Relaxed structures: amorphous SiO2/HfO2 with an oxide layer of 50% B and 50% Ga

Each slab has the added oxide between SiO2 below and HfO2 above. Learned potentials melted, quenched and relaxed it. DFT then relaxed only its middle, for up to 12 steps.

A slab (B4Ga4Hf24O108Si24), relaxed in r2SCAN:
164
Lattice="10.5 0 0 0 10.5 0 0 0 29" pbc="T T F"
O 4.412 6.795 5.478
O 7.144 5.593 5.579
O 6.762 8.245 5.618
O 9.366 8.758 5.626
O 7.743 0.365 5.812
O 1.712 7.989 5.808
O 1.966 5.513 6.014
Si 6.051 6.814 5.993
O 9.973 4.476 6.061
Si 2.872 6.86 6.199
Si 7.913 9.271 6.207
O 7.751 3.126 6.357
Si 8.308 4.665 6.383
Si 0.274 8.526 6.446
O 5.55 1.588 6.488
Si 7.18 1.645 6.687
Si 0.908 4.649 6.92
O 0.64 10.018 6.937
O 3.124 0.401 7.039
O 1.903 3.441 7.443
Si 4.538 0.977 7.606
O 5.881 6.712 7.605
O 10.245 7.582 7.646
O 8.402 5.485 7.78
O 3.268 7.054 7.777
Si 1.796 0.036 7.909
O 7.734 9.245 7.856
O 4.245 4.676 7.981
O 7.498 1.3 8.265
O 0.429 5.288 8.352
Si 4.544 6.226 8.363
Si 9.655 6.299 8.431
Si 3.195 3.532 8.455
O 5.365 10.351 8.456
O 4.045 2.17 8.564
O 1.057 1.199 8.803
Si 6.973 10.341 8.814
O 2.264 9.379 8.954
O 2.588 3.921 9.911
O 4.98 6.18 9.924
O 9.276 6.935 9.863
O 9.491 2.63 9.975
Si 0.102 1.46 10.063
O 9.803 0.072 10.256
O 7.31 9.867 10.315
Si 2.508 9.124 10.532
O 3.845 8.279 10.626
O 8.234 4.814 10.658
Si 8.546 3.303 11.117
Si 8.83 6.207 11.227
Si 4.278 6.868 11.211
Si 8.65 9.996 11.227
O 2.801 0.006 11.31
O 7.09 2.622 11.298
O 0.987 1.778 11.381
O 1.377 8.327 11.415
Si 2.845 4.285 11.466
O 3.08 5.883 11.641
O 9.375 8.703 11.901
O 4.089 3.387 11.96
O 7.697 6.871 12.143
Ga 5.827 3.521 12.152
O 10.156 5.92 12.153
Si 1.817 0.774 12.325
O 8.245 0.495 12.414
O 1.549 4.059 12.405
O 9.437 3.446 12.488
O 5.189 7.124 12.493
Si 0.339 8.756 12.595
Si 0.089 4.514 12.861
O 0.731 10.277 13.018
Si 6.5 6.444 13.143
O 6.374 4.842 13.194
O 2.682 1.372 13.519
B 7.899 0.244 13.719
O 0.366 8.06 14.09
O 8.428 9.618 14.309
O 7.079 1.131 14.355
O 0.197 4.854 14.486
O 6.69 7.039 14.627
B 2.558 1.564 14.854
O 9.556 2.469 14.985
Ga 0.375 6.538 15.135
O 2.053 2.773 15.288
O 4.689 3.635 15.576
O 2.928 0.648 15.796
O 9.18 7.023 15.833
Hf 7.815 2.186 15.857
O 7.009 4.02 15.864
Hf 9.527 9.116 15.852
O 4.223 7.387 16.033
B 5.731 4.293 16.137
Hf 0.177 3.368 16.246
O 8.597 0.327 16.48
Hf 6.115 7.23 16.454
Ga 3.189 3.626 16.565
O 1.155 7.083 16.687
O 1.737 4.633 16.92
B 8.819 6.176 16.918
O 5.402 5.323 17.084
Ga 2.869 7.311 17.142
O 0.552 9.667 17.14
O 9.809 5.252 17.28
O 6.505 1.633 17.527
O 1.121 1.959 17.549
O 7.656 6.339 17.508
O 6.005 9.057 17.497
Hf 2.22 0.253 17.596
O 9.181 2.737 17.602
O 8.761 8.696 17.807
Hf 7.505 10.376 18.051
O 3.001 8.844 18.168
O 3.909 3.408 18.28
Hf 0.939 5.565 18.562
O 2.97 6.079 18.639
O 3.81 0.597 18.792
Hf 5.208 2.064 19.008
Hf 10.272 9.142 19.041
Hf 10.264 2.002 19.066
Hf 4.808 5.335 19.055
Hf 4.739 9.142 19.105
O 8.985 0.331 19.319
O 5.506 7.233 19.392
O 1.019 0.255 19.519
O 0.732 3.802 19.542
O 0.637 7.361 19.497
O 6.134 0.159 19.634
O 6.051 3.814 19.638
O 4.84 2.03 21.229
O 10.094 2.029 21.205
O 4.839 5.529 21.227
O 10.093 5.528 21.204
O 4.839 9.029 21.228
O 10.093 9.028 21.205
O 2.122 2.022 21.414
O 7.367 2.031 21.412
O 2.121 5.524 21.411
O 7.366 5.529 21.413
O 2.122 9.025 21.414
O 7.364 9.03 21.415
Hf 1.008 0.274 21.692
Hf 6.252 0.28 21.71
Hf 1.008 3.773 21.69
Hf 6.252 3.779 21.71
Hf 1.007 7.274 21.69
Hf 6.252 7.278 21.71
Hf 3.587 2.023 22.812
Hf 8.844 2.028 22.792
Hf 3.586 5.523 22.809
Hf 8.844 5.527 22.792
Hf 3.588 9.023 22.811
Hf 8.843 9.028 22.792
O 2.439 0.273 23.233
O 4.883 0.277 23.184
O 7.696 0.281 23.227
O 10.135 0.278 23.16
O 2.44 3.773 23.227
O 4.883 3.777 23.186
O 7.698 3.78 23.228
O 10.138 3.775 23.16
O 2.439 7.273 23.228
O 4.883 7.275 23.185
O 7.697 7.278 23.227
O 10.137 7.279 23.159

A slab (B4Ga4Hf24O108Si24), relaxed in r2SCAN:
164
Lattice="10.5 0 0 0 10.5 0 0 0 28" pbc="T T F"
O 4.008 6.889 5.008
O 0.987 2.714 5.146
O 1.86 5.415 5.134
O 1.375 8.033 5.192
O 0.278 0.039 5.338
O 5.607 4.732 5.378
O 6.736 7.254 5.393
O 9.162 8.438 5.546
Si 2.464 6.873 5.605
O 5.872 1.86 5.729
Si 5.41 6.345 5.702
Si 0.933 4.253 5.767
Si 0.179 8.973 5.845
O 9.908 4.815 5.873
Si 1.073 1.298 5.998
O 6.916 9.828 5.991
O 2.594 0.757 6.219
Si 6.163 3.413 6.195
O 7.766 3.491 6.214
Si 7.649 8.38 6.184
Si 6.219 0.589 6.726
Si 8.824 4.387 7.014
O 2.664 7.051 7.225
O 1.383 4.031 7.297
O 5.21 6.527 7.301
O 4.829 0.07 7.422
O 0.377 8.959 7.443
O 0.527 1.597 7.527
Si 3.307 0.58 7.674
O 5.564 3.476 7.696
O 8.032 5.595 7.693
O 7.292 1.156 7.838
O 7.77 8.082 7.794
Si 3.836 6.4 8.152
O 3.392 2.081 8.296
Si 0.557 3.048 8.276
O 9.531 3.603 8.254
O 3.46 4.846 8.274
Si 1.563 8.742 8.468
Si 4.21 3.451 8.56
O 2.446 10.055 8.636
Si 7.942 6.798 8.768
Si 7.569 0.967 9.432
O 4.14 7.326 9.431
O 1.356 7.612 9.507
O 9.175 1.051 9.61
O 9.302 6.94 9.619
O 6.664 6.54 9.692
O 0.779 2.668 9.837
O 6.886 10.108 10
O 4.553 3.548 10.117
O 6.916 2.129 10.323
Si 5.368 7.039 10.54
Si 0.071 7.33 10.553
Si 10.046 1.944 10.691
O 10.393 8.77 11.181
O 9.082 3.078 11.335
O 4.715 5.878 11.419
O 0.501 6.077 11.405
O 5.87 8.261 11.427
Si 4.975 4.269 11.527
Si 6.731 9.633 11.575
Si 7.495 2.896 11.654
O 6.606 4.233 11.696
O 10.473 0.814 11.764
O 8.248 9.636 12.14
Si 9.853 9.863 12.284
O 1.083 4.054 12.428
B 1.18 5.397 12.408
O 5.895 10.498 12.623
O 4.133 3.62 12.681
O 2.254 8.418 12.892
O 7.312 2.081 13.014
O 1.856 6.06 13.392
B 2.029 7.383 13.723
Si 6.376 1.008 13.839
O 10.348 9.605 13.758
Ga 1.249 3.268 14.028
Ga 1.606 9.578 14.261
O 10.311 2.356 14.437
O 5.031 1.576 14.472
Ga 4.358 3.219 14.464
O 5.171 7.765 14.944
O 7.269 0.376 15.009
O 2.249 0.524 15.053
O 2.628 3.751 15.055
O 5.617 4.394 15.112
O 1.862 7.767 15.058
O 8.54 3.689 15.345
B 9.36 2.615 15.369
Ga 5.055 6.039 15.462
B 5.038 8.658 15.952
O 9.238 1.762 16.485
O 3.857 9.057 16.535
O 3.654 5.886 16.703
O 6.138 9.067 16.751
O 3.73 2.39 16.904
Hf 7.498 4.268 16.932
O 8.779 6.009 16.903
O 8.776 9.253 16.948
Hf 7.658 0.537 16.977
Hf 2.344 0.741 17.017
O 1.176 2.416 17.002
O 1.135 5.771 16.976
O 6.277 6.06 16.952
O 6.607 2.366 17.077
Hf 2.243 7.548 17.125
O 1.244 9.376 17.073
Hf 2.4 4.069 17.199
Hf 7.735 7.613 17.442
O 9.035 3.948 18.287
Hf 5.069 2.322 18.395
Hf 10.216 2.263 18.421
Hf 10.206 5.775 18.417
O 3.807 0.489 18.497
Hf 4.906 5.85 18.534
Hf 4.908 9.336 18.513
Hf 10.235 9.391 18.456
O 3.758 7.594 18.629
O 9.037 0.608 18.65
O 3.796 4.15 18.671
O 6.334 0.445 18.77
O 6.312 4.195 18.839
O 1.071 7.539 18.849
O 1.084 0.627 18.876
O 1.051 4.089 18.908
O 9.1 7.589 18.864
O 6.336 7.628 18.958
O 5.184 2.331 20.566
O 10.435 2.335 20.555
O 5.184 5.831 20.566
O 10.438 5.837 20.552
O 5.181 9.338 20.566
O 10.435 9.345 20.552
O 2.466 2.336 20.757
O 7.713 2.333 20.76
O 2.467 5.833 20.754
O 7.713 5.836 20.752
O 2.464 9.337 20.759
O 7.71 9.336 20.753
Hf 1.35 0.587 21.04
Hf 6.596 0.584 21.049
Hf 1.352 4.083 21.037
Hf 6.599 4.084 21.046
Hf 1.354 7.585 21.035
Hf 6.598 7.585 21.047
Hf 9.19 2.333 22.142
Hf 3.935 5.83 22.15
Hf 9.189 5.836 22.137
Hf 9.188 9.336 22.138
Hf 3.936 2.332 22.152
Hf 3.934 9.334 22.153
O 5.232 0.583 22.527
O 10.484 0.587 22.515
O 5.233 4.08 22.522
O 10.483 4.086 22.508
O 5.233 7.583 22.522
O 10.485 7.588 22.505
O 2.788 0.586 22.573
O 8.042 0.583 22.571
O 2.788 4.085 22.573
O 8.043 4.088 22.568
O 2.791 7.582 22.568
O 8.044 7.586 22.566

A slab (B4Ga4Hf24O108Si24), relaxed in r2SCAN:
164
Lattice="10.5 0 0 0 10.5 0 0 0 29" pbc="T T F"
O 7.545 0.778 5.408
O 10.329 0.141 5.524
O 1.851 8.677 5.636
O 4.796 1.503 5.752
O 2.276 0.732 5.902
O 6.737 3.185 5.92
O 2.401 5.958 5.854
Si 8.825 0.057 6.137
O 4.416 7.71 6.138
O 8.548 8.969 6.132
Si 6.364 1.635 6.165
Si 1.202 10.078 6.23
O 6.147 5.694 6.332
Si 2.773 7.508 6.29
O 2.776 3.269 6.412
Si 3.366 1.736 6.519
Si 2.027 4.667 6.822
O 0.393 4.509 6.868
Si 6.69 4.343 7.033
O 9.346 6.672 7.073
Si 5.548 6.995 7.094
Si 8.456 7.984 7.398
O 8.212 4.478 7.576
O 6.854 7.806 7.606
O 8.913 0.657 7.669
O 6.475 1.238 7.748
Si 9.656 5.201 7.684
O 0.888 9.844 7.82
O 2.497 7.604 7.889
O 3.584 1.217 8.035
O 5.593 3.934 8.175
O 2.55 5.073 8.31
O 4.798 6.534 8.454
Si 7.773 1.135 8.731
O 9.142 8.653 8.702
Si 3.217 6.475 8.8
Si 0.05 9.358 9.122
O 10.115 5.268 9.231
O 8.412 2.449 9.422
Si 3.843 1.204 9.63
Si 5.428 3.912 9.807
O 0.79 8.151 9.905
O 7.424 0.162 9.979
O 4.824 2.428 10.093
O 4.402 10.275 10.199
O 3.021 6.881 10.344
O 10.344 10.484 10.265
O 2.404 1.443 10.358
O 6.862 4.166 10.5
O 4.607 5.047 10.6
Si 8.051 3.156 10.84
Si 9.906 5.411 10.822
O 9.175 6.873 11.094
O 5.207 7.848 11.222
Si 4.261 6.489 11.315
Si 0.211 7.512 11.276
O 9.264 4.056 11.418
O 0.809 5.991 11.483
Si 4.859 9.419 11.515
Si 7.468 0.407 11.601
Si 2.058 1.777 11.889
O 7.532 2.016 11.86
Si 10.345 10.234 11.886
O 1.585 3.33 12.046
O 6.16 10.153 12.175
O 0.305 8.73 12.335
O 8.801 10.353 12.331
O 0.887 0.822 12.479
O 3.654 9.435 12.64
O 3.43 1.64 12.77
O 3.951 6.187 12.852
B 1.889 4.029 13.17
B 3.924 2.536 13.668
O 3.085 3.674 13.908
O 1.16 4.871 13.893
Si 3.672 9.19 14.24
O 5.077 2.418 14.324
Ga 4.74 6.367 14.465
O 5.008 8.204 14.52
O 2.291 8.417 14.705
O 5.773 5.172 15.251
O 4.118 10.347 15.266
O 7.521 0.025 15.389
B 2.069 7.264 15.381
Ga 5.221 3.555 15.747
Hf 1.978 4.498 15.703
O 3.192 6.444 15.715
O 0.882 6.75 15.841
O 9.779 0.778 16.027
Hf 5.912 9.461 15.98
B 8.547 0.27 16.237
O 0.576 3.412 16.317
O 7.032 7.858 16.344
O 3.4 3.164 16.41
Ga 10.238 2.105 17.202
O 5.724 2.988 17.474
O 4.715 8.514 17.496
O 8.19 0.05 17.608
O 5.51 0.43 17.658
O 2.056 0.604 17.713
Hf 3.743 1.597 17.687
O 1.994 5.345 17.747
O 8.883 5.434 17.666
O 8.547 2.639 17.778
Hf 0.162 6.562 17.776
Hf 7.308 6.802 17.921
O 5.373 5.876 17.964
Hf 3.566 6.942 18.205
O 1.621 7.977 18.198
Ga 7.023 1.652 18.28
O 9.283 7.917 18.272
O 0.243 2.953 18.994
O 3.562 3.022 19.127
Hf 8.794 4.067 19.223
Hf 5.402 4.264 19.232
Hf 1.949 9.72 19.183
Hf 1.834 4.112 19.35
O 6.953 8.29 19.274
Hf 5.278 9.483 19.265
Hf 8.701 9.54 19.262
O 6.994 3.024 19.649
O 3.694 0.37 19.665
O 0.166 5.533 19.665
O 7.194 5.493 19.705
O 3.638 8.287 19.696
O 0.069 10.36 19.654
O 7.049 0.321 19.773
O 3.582 5.525 19.765
O 1.854 4.368 21.385
O 5.355 4.367 21.382
O 8.858 4.369 21.38
O 1.847 9.619 21.378
O 5.356 9.617 21.378
O 8.866 9.619 21.378
O 1.854 1.646 21.572
O 5.356 1.643 21.573
O 8.857 1.646 21.569
O 1.853 6.893 21.574
O 5.354 6.892 21.574
O 8.855 6.895 21.569
Hf 0.105 0.527 21.863
Hf 3.603 0.532 21.861
Hf 7.108 0.53 21.859
Hf 0.103 5.777 21.865
Hf 3.602 5.778 21.867
Hf 7.105 5.779 21.864
Hf 1.854 3.112 22.967
Hf 5.356 3.114 22.964
Hf 8.857 3.113 22.963
Hf 1.852 8.366 22.962
Hf 5.355 8.365 22.961
Hf 8.857 8.365 22.96
O 0.101 4.405 23.339
O 3.605 4.407 23.34
O 7.107 4.407 23.335
O 0.106 9.656 23.34
O 3.601 9.658 23.329
O 7.108 9.657 23.329
O 0.105 1.962 23.39
O 3.605 1.966 23.388
O 7.106 1.965 23.387
O 0.102 7.213 23.39
O 3.603 7.218 23.389
O 7.105 7.217 23.388

A slab (B4Ga4Hf24O108Si24), relaxed in r2SCAN:
164
Lattice="10.5 0 0 0 10.5 0 0 0 29" pbc="T T F"
O 3.939 5.173 5.44
O 6.318 6.711 5.417
O 8.316 8.392 5.596
O 9.181 1.003 5.737
O 1.421 1.264 5.671
O 1.202 4.577 5.735
O 3.978 0.631 5.872
O 8.992 4.563 5.934
O 10.44 6.802 5.943
O 5.67 9.144 5.904
O 0.269 9.429 5.872
O 6.534 1.057 6.096
Si 5.37 5.598 6.109
Si 6.825 8.054 6.178
Si 0.126 0.5 6.255
O 6.305 4.277 6.265
Si 2.709 4.539 6.328
Si 9.786 8.22 6.302
Si 10.389 5.257 6.416
Si 5.329 0.082 6.546
Si 2.78 1.459 6.54
O 3.137 3.019 6.625
Si 7.97 1.132 6.819
Si 7.769 4.099 6.923
O 8.038 2.604 7.454
O 4.993 6.322 7.509
O 2.613 5.385 7.712
O 7.034 8.044 7.807
O 0.086 0.824 7.867
O 9.595 8.329 7.917
O 8.042 10.459 7.93
O 2.591 0.856 8.041
O 10.423 5.112 8.051
O 5.168 0.045 8.169
O 7.86 4.992 8.273
Si 8.206 8.943 8.496
Si 3.793 6.082 8.553
Si 1.27 0.757 8.968
Si 9.235 4.966 9.143
O 3.291 7.43 9.287
O 4.361 5.071 9.689
Si 5.066 0.239 9.772
O 1.228 9.874 9.795
O 9.396 3.614 10.021
O 1.234 1.875 10.144
O 8.111 8.861 10.074
O 9.146 6.174 10.216
O 6.577 0.595 10.285
O 4.154 1.452 10.311
O 4.624 9.336 10.489
Si 3.707 8.025 10.752
O 6.673 5.663 10.925
Si 5.086 5.401 11.111
Si 1.137 9.43 11.348
Si 8.13 6.01 11.487
Si 9.168 3.331 11.599
O 4.458 6.847 11.582
O 2.383 8.447 11.612
Si 8.599 8.798 11.61
O 10.2 8.799 11.605
Si 7.152 0.883 11.745
Si 1.313 1.896 11.768
O 8.053 2.195 11.771
Ga 4.306 2.447 11.829
O 4.919 4.115 12.048
O 0.029 2.754 12.246
O 1.245 0.294 12.327
O 8.697 4.718 12.328
O 8.109 7.411 12.287
O 7.932 10.096 12.335
O 2.606 2.486 12.479
O 5.813 1.275 12.658
O 0.431 8.794 14.22
Si 5.66 1.238 14.34
O 9.998 1.119 14.543
O 4.457 2.251 14.544
Ga 0.877 10.483 14.511
B 10.265 2.417 14.749
O 5.388 10.216 14.725
O 9.097 3.269 14.808
O 9.929 6.752 14.821
O 7.111 1.81 14.853
O 0.926 3.075 14.946
B 0.342 7.754 15.095
B 7.747 2.968 15.156
O 3.854 7.092 15.391
Hf 2.826 2.863 15.499
O 2.178 0.62 15.584
O 3.316 4.742 15.638
O 7.255 4.057 15.82
Hf 9.237 5.239 15.822
Hf 4.994 8.647 15.906
O 6.557 7.531 16.004
B 3.548 5.988 16.137
O 1.084 7.707 16.224
O 10.472 4.941 17.163
O 3.233 2.292 17.379
O 3.5 9.209 17.45
O 8.155 5.839 17.492
O 3.407 6.194 17.526
O 6.02 9.558 17.491
Hf 2.144 0.48 17.707
O 8.452 2.283 17.676
O 8.553 9.395 17.747
Hf 7.335 7.752 17.842
O 5.96 2.205 17.876
Hf 7.128 3.892 17.922
Hf 1.988 7.702 17.974
O 0.655 1.579 18.068
Hf 7.315 0.579 18.204
O 0.957 9.486 18.518
O 5.51 4.512 18.793
O 5.72 7.462 18.994
Hf 4.345 2.578 19.102
Hf 9.872 5.61 19.113
Hf 9.872 2.446 19.194
O 0.659 7.034 19.172
Hf 4.734 9.306 19.206
Ga 4.32 5.887 19.294
Ga 9.744 9.221 19.277
O 3.336 0.616 19.438
O 0.41 4.043 19.598
O 8.318 4.058 19.569
O 8.617 7.581 19.575
O 6.026 0.317 19.659
O 8.804 0.543 19.651
O 3.284 4.141 19.68
O 3.305 7.619 19.655
O 4.443 2.302 21.276
O 9.692 2.302 21.274
O 4.443 5.807 21.276
O 9.693 5.811 21.272
O 4.444 9.308 21.276
O 9.695 9.309 21.273
O 1.916 2.312 21.47
O 7.165 2.313 21.47
O 1.916 5.811 21.471
O 7.164 5.811 21.468
O 1.916 9.31 21.469
O 7.167 9.31 21.469
Hf 3.031 0.561 21.759
Hf 8.281 0.561 21.757
Hf 3.03 4.062 21.762
Hf 8.279 4.063 21.759
Hf 3.031 7.562 21.759
Hf 8.281 7.561 21.757
Hf 0.445 2.308 22.858
Hf 5.695 2.309 22.86
Hf 0.444 5.81 22.858
Hf 5.696 5.81 22.86
Hf 0.445 9.31 22.858
Hf 5.697 9.309 22.859
O 4.403 0.562 23.232
O 9.652 0.561 23.23
O 4.402 4.06 23.234
O 9.652 4.062 23.228
O 4.402 7.564 23.232
O 9.652 7.562 23.23
O 1.593 0.56 23.283
O 6.844 0.56 23.282
O 1.593 4.06 23.286
O 6.843 4.062 23.286
O 1.593 7.56 23.284
O 6.844 7.559 23.284

A slab (B4Ga4Hf24O108Si24), relaxed in r2SCAN:
164
Lattice="10.5 0 0 0 10.5 0 0 0 29" pbc="T T F"
O 1.486 5.811 5.344
O 1.448 0.438 5.638
O 2.027 2.975 5.6
O 0.643 8.482 5.7
O 9.312 0.175 6.019
O 3.98 1.221 6.015
O 10.128 4.132 6.097
Si 1.259 4.335 6.057
O 6.756 0.891 6.181
Si 2.407 1.551 6.334
Si 1.515 7.2 6.253
O 5.111 9.277 6.261
Si 0.287 9.986 6.26
O 3.102 7.544 6.467
Si 5.26 0.381 6.586
Si 8.188 0.898 6.993
Si 4.492 8.036 7.145
O 8.543 2.497 7.32
O 7.865 5.227 7.274
O 5.612 6.841 7.34
Si 9.067 4.085 7.352
O 1.867 4.511 7.56
O 0.76 6.857 7.659
O 0.387 9.993 7.883
O 2.063 1.444 7.964
Si 6.961 6.324 8.139
O 5.217 0.581 8.186
O 8.077 10.421 8.338
Si 0.943 5.465 8.48
O 10.018 4.666 8.603
O 7.754 7.709 8.572
O 4.125 8.691 8.602
Si 0.948 0.635 8.884
O 6.516 5.313 9.318
Si 7.713 9.159 9.27
Si 4.861 9.972 9.295
O 10.309 1.716 9.367
O 1.7 5.788 9.884
O 6.255 9.416 9.904
O 7.906 2.918 10.15
O 1.541 10.436 10.236
O 8.835 9.095 10.398
Si 7.174 4.376 10.466
O 4.069 0.081 10.559
Si 9.37 2.235 10.603
O 8.319 5.289 11.119
Si 2.683 0.475 11.281
O 2.416 2.092 11.256
Si 2.5 5.968 11.284
O 4.097 6.139 11.256
O 10.096 3.445 11.435
O 5.951 4.291 11.516
O 9.184 0.922 11.552
Si 8.986 9.82 11.828
O 1.949 7.308 12.079
O 2.267 4.618 12.15
Si 9.405 4.751 12.177
Si 5.334 5.651 12.22
O 10.299 6.09 12.322
O 6.323 6.872 12.42
O 10.302 8.947 12.37
Si 2.424 3.08 12.515
Si 0.454 7.502 12.655
O 7.737 9.594 12.79
O 2.66 0.001 12.851
O 3.773 2.689 13.345
O 1.175 2.807 13.544
Ga 7.025 8.089 13.528
O 8.833 4.324 13.604
O 4.877 5.029 13.672
O 6.371 2.712 13.858
Si 5.002 3.464 14.105
O 9.222 1.364 14.307
Ga 8.108 2.835 14.285
O 0.402 7.57 14.355
O 8.523 7.5 14.452
Ga 3.163 0.304 14.561
B 9.589 8.181 14.774
O 5.814 8.501 14.834
B 1.178 2.629 14.856
O 4.768 0.357 15.429
O 2.189 1.912 15.491
O 9.828 9.312 15.466
O 0.193 3.208 15.659
O 4.586 3.356 15.696
Ga 1.581 7.962 15.712
O 2.351 9.619 15.818
Si 5.804 9.692 15.87
Hf 9.234 0.61 16.022
O 2.401 6.406 16.074
O 7.98 2.665 16.195
O 7.332 10.297 16.258
B 0.297 3.823 16.853
Hf 3.271 2.912 16.978
O 1.517 4.097 17.422
O 0.451 0.645 17.463
O 5.604 9.167 17.463
O 0.984 8.109 17.573
O 9.708 4.122 17.666
O 3.456 1.115 17.906
O 3.884 4.683 17.911
O 8.859 8.239 17.909
Hf 2.157 9.897 17.936
Hf 7.821 3.052 18.043
Hf 2.521 6.291 17.988
O 3.367 8.116 18.119
O 8.487 1.047 18.17
Hf 7.54 9.617 18.284
O 5.938 2.612 18.661
O 6.999 4.983 18.835
B 7.503 6.237 19.228
O 6.67 7.305 19.159
O 0.928 6.151 19.324
Hf 10.238 8.035 19.257
Hf 10.221 0.963 19.39
Hf 4.893 8.301 19.377
Hf 4.78 1.086 19.494
Hf 5.023 4.476 19.485
O 0.979 2.565 19.624
Hf 0.094 4.261 19.561
O 0.924 9.765 19.56
O 6.144 10.071 19.715
O 8.758 6.299 19.828
O 8.916 2.949 19.883
O 4.002 6.314 19.856
O 8.919 9.769 19.949
O 3.586 9.914 19.878
O 3.841 2.892 19.997
O 4.854 1.089 21.575
O 10.101 1.099 21.564
O 4.858 4.591 21.573
O 10.103 4.596 21.567
O 4.859 8.084 21.578
O 10.106 8.093 21.568
O 2.328 1.084 21.759
O 7.574 1.099 21.767
O 2.328 4.584 21.761
O 7.576 4.601 21.772
O 2.332 8.083 21.766
O 7.576 8.096 21.77
Hf 3.444 2.836 22.053
Hf 8.69 2.848 22.052
Hf 3.446 6.332 22.056
Hf 8.692 6.347 22.056
Hf 3.444 9.835 22.058
Hf 8.689 9.848 22.05
Hf 0.854 1.087 23.147
Hf 6.106 1.094 23.161
Hf 0.856 4.584 23.151
Hf 6.105 4.594 23.163
Hf 0.857 8.085 23.152
Hf 6.107 8.091 23.165
O 4.811 2.844 23.53
O 10.062 2.844 23.523
O 4.808 6.336 23.538
O 10.06 6.342 23.529
O 4.808 9.841 23.537
O 10.059 9.848 23.521
O 2.003 2.833 23.574
O 7.254 2.845 23.583
O 2.001 6.331 23.575
O 7.254 6.348 23.589
O 1.999 9.834 23.575
O 7.251 9.845 23.58

A slab (B4Ga4Hf24O108Si24), relaxed in r2SCAN:
164
Lattice="10.5 0 0 0 10.5 0 0 0 29" pbc="T T F"
O 3.78 10.468 5.341
O 1.109 0.936 5.42
O 9.047 0.356 5.631
O 6.567 9.819 5.6
O 8.426 7.992 5.758
Si 2.573 0.771 6.101
Si 8.095 9.594 6.132
Si 10.237 1.318 6.255
O 10.096 2.97 6.265
O 6.473 6.124 6.257
Si 5.128 10.182 6.265
O 3.135 2.263 6.439
O 8.878 5.301 6.504
Si 7.968 6.648 6.614
O 5.051 3.951 6.785
O 5.435 1.147 6.947
Si 4.541 2.48 7.236
Si 9.962 4.317 7.228
O 4.681 8.892 7.151
Si 5.628 5.337 7.408
O 0.673 5.413 7.507
O 2.347 10.496 7.537
O 8.275 9.634 7.745
O 10.433 0.871 7.81
O 2.32 7.533 7.926
O 4.578 6.407 8.015
O 7.896 7.128 8.183
Si 3.906 7.888 8.164
Si 0.96 6.769 8.401
O 10.276 7.886 8.389
Si 1.273 0.52 8.641
O 6.603 4.826 8.606
O 9.624 3.639 8.674
Si 8.754 8.41 8.697
O 4.354 2.448 8.842
O 1.826 1.886 9.306
O 4.095 8.553 9.615
O 1.018 9.881 9.746
Si 3.144 2.624 9.905
O 1.181 6.27 9.936
O 2.802 4.191 10.112
Si 6.917 5.398 10.109
Si 9.116 3.598 10.226
O 8.544 8.935 10.156
O 8.484 5.077 10.438
O 6.687 6.965 10.523
O 8.013 2.491 10.816
Si 2.275 5.516 10.86
Si 3.82 8.099 11.137
O 5.981 4.59 11.168
O 3.531 6.504 11.155
O 3.489 1.947 11.338
Si 1.201 9.698 11.347
O 10.183 3.028 11.402
O 2.534 8.879 11.703
Si 8.919 9.291 11.662
O 8.926 0.374 11.854
O 1.232 0.703 11.927
Si 9.048 1.957 12.021
Si 6.523 7.617 12.02
O 5.128 8.439 12.023
O 10.45 8.847 11.959
O 1.576 5.206 12.274
O 7.767 8.551 12.51
Si 2.514 1.507 12.567
Si 6.2 4.826 12.758
O 6.45 6.405 13.068
O 1.987 2.828 13.347
O 7.496 4.053 13.255
O 4.782 4.477 13.491
O 3.145 0.462 13.591
Si 1.644 4.364 13.641
O 9.036 1.943 13.756
O 0.288 4.538 14.476
B 4.129 5.14 14.466
O 0.351 0.614 14.618
O 2.79 5.025 14.624
Ga 7.799 3.044 14.707
B 9.619 1.01 14.843
Ga 2.01 10.43 14.901
O 6.239 2.184 14.964
O 1.31 8.586 15.055
O 4.794 5.946 15.403
B 0.342 7.904 15.44
O 9.899 7.119 15.825
O 8.816 0.796 15.909
Ga 9.992 5.171 15.909
O 8.54 4.041 16.093
O 3.025 0.286 16.293
Ga 5.674 2.427 16.572
B 4.913 5.465 16.651
O 4.77 4.111 16.899
O 7.165 2.276 17.762
O 10.212 5.247 17.759
O 5.033 6.252 17.768
O 7.336 9.126 17.872
O 9.847 9.167 17.924
Hf 8.63 0.367 17.973
O 4.621 1.889 17.99
O 2.067 2.147 18.038
O 2.048 8.929 18.005
O 9.748 2.129 18.1
O 2.444 5.56 18.058
O 7.619 5.729 18.064
O 4.556 9.102 18.148
Hf 3.201 0.228 18.177
Hf 8.555 3.838 18.256
Hf 8.498 7.544 18.297
Hf 3.224 3.698 18.396
Hf 3.307 7.422 18.48
Hf 0.659 2.054 19.533
Hf 0.795 5.542 19.518
Hf 6.111 5.71 19.546
Hf 0.668 9.1 19.501
Hf 5.989 9.244 19.505
O 7.167 0.461 19.551
Hf 5.978 2.087 19.574
O 1.798 0.306 19.714
O 7.084 3.877 19.729
O 9.801 7.302 19.84
O 7.121 7.487 19.799
O 9.794 0.322 19.91
O 1.824 3.832 19.88
O 4.571 3.905 19.886
O 1.83 7.305 19.876
O 4.626 0.408 20.019
O 9.791 3.947 19.96
O 4.588 7.279 20.03
O 0.463 2.115 21.635
O 5.716 2.115 21.64
O 0.466 5.611 21.633
O 5.715 5.617 21.641
O 0.465 9.112 21.635
O 5.718 9.112 21.639
O 3.19 2.118 21.837
O 8.436 2.116 21.828
O 3.188 5.619 21.835
O 8.438 5.619 21.828
O 3.188 9.12 21.837
O 8.44 9.116 21.829
Hf 4.304 0.368 22.128
Hf 9.553 0.368 22.116
Hf 4.304 3.87 22.125
Hf 9.553 3.867 22.114
Hf 4.302 7.37 22.127
Hf 9.554 7.367 22.116
Hf 1.717 2.117 23.221
Hf 6.97 2.115 23.223
Hf 1.716 5.615 23.221
Hf 6.971 5.617 23.222
Hf 1.715 9.116 23.222
Hf 6.972 9.114 23.223
O 0.424 0.367 23.59
O 5.678 0.366 23.597
O 8.119 0.366 23.644
O 0.423 3.868 23.589
O 2.864 3.867 23.649
O 5.676 3.869 23.598
O 8.117 3.867 23.641
O 0.422 7.367 23.59
O 2.862 7.367 23.65
O 5.676 7.372 23.597
O 8.119 7.365 23.645
O 2.864 0.368 23.652
